Relaxed point defects in HfTa2O7 (Pnna)

Each is one defect in a periodic cell, named by the atoms that it adds and removes. Nearby atoms may have rearranged, and its site needn't be the most stable one. Unless it was free, the lattice is the bulk crystal's, which may come from another functional.

One interstitial He atom (HeHf8O56Ta16), relaxed in r2SCAN with the lattice free:
81
Lattice="-5.6829 0.0358 -4.8728 5.6828 -0.0357 -4.8728 0.1114 -17.7503 -14.6182" pbc="T T T"
O -0.184 -16.454 -22.07
Ta -1.601 -16.017 -20.738
O 0.123 -15.152 -19.667
O 2.963 -15.174 -19.332
O -2.72 -15.136 -19.333
Ta -4.441 -15.999 -18.26
Ta 1.238 -16.037 -18.263
Hf -2.492 -13.33 -18.282
O -4.192 -14.162 -17.297
O 1.489 -14.21 -17.294
O -0.187 -16.457 -17.198
O 2.659 -16.473 -16.93
O -3.029 -16.438 -16.926
O 0.11 -11.55 -16.912
O -1.352 -14.19 -16.836
O 4.335 -14.219 -16.831
Ta -1.604 -16.02 -15.861
Hf 0.342 -13.361 -15.846
Hf -5.336 -13.306 -15.844
Ta -1.574 -10.66 -15.82
O 0.12 -15.162 -14.794
O -1.328 -12.509 -14.844
O 4.358 -12.525 -14.844
O 2.745 -10.254 -14.725
O 0.212 -7.551 -14.725
O -2.892 -10.269 -14.621
O -0.099 -10.239 -14.584
O -4.18 -12.472 -14.395
O 1.517 -12.514 -14.42
Ta 1.276 -10.684 -13.467
Ta 1.68 -7.121 -13.467
Hf -2.498 -13.327 -13.402
Ta -4.407 -10.641 -13.391
O 1.478 -8.903 -12.821
O -4.204 -8.867 -12.663
O 2.947 -11.555 -12.331
O -2.726 -11.537 -12.302
O 0.01 -6.25 -12.331
O 0.124 -11.524 -12.05
O 2.833 -6.281 -12.051
O -2.836 -6.219 -12.04
O -1.313 -8.88 -11.693
O 4.27 -8.926 -11.693
Ta -1.544 -10.644 -10.952
Ta 4.501 -7.162 -10.953
Hf 2.609 -4.463 -10.971
Ta -1.152 -7.109 -10.948
He 1.478 -8.903 -10.755
O -1.398 -5.261 -9.972
O 4.281 -5.317 -9.972
O -2.627 -7.53 -9.712
O 0.166 -7.501 -9.748
O -0.108 -10.243 -9.638
O 3.064 -7.562 -9.639
O -0.006 -2.632 -9.587
O -4.243 -5.255 -9.548
O 1.454 -5.297 -9.523
Ta 1.681 -7.129 -8.519
Hf 5.449 -4.475 -8.537
Hf -0.228 -4.442 -8.53
Ta 1.719 -1.768 -8.517
O -4.217 -3.572 -7.552
O 1.468 -3.595 -7.549
O -2.542 -1.315 -7.452
O 3.144 -1.348 -7.453
O 0 -6.233 -7.429
O 0.298 -1.332 -7.184
O -1.378 -3.586 -7.085
O 4.309 -3.616 -7.091
Hf 2.615 -4.444 -6.101
Ta -1.125 -1.753 -6.12
Ta 4.561 -1.786 -6.116
O -1.419 -0.01 -5.362
O 4.264 -0.045 -5.357
O -2.849 -2.617 -5.049
O 2.837 -2.643 -5.049
O -0.006 -2.634 -4.714
O -4.26 0.01 -4.403
O 1.422 -0.029 -4.403
Ta 1.715 -1.77 -3.642
O 0.303 -1.331 -2.307
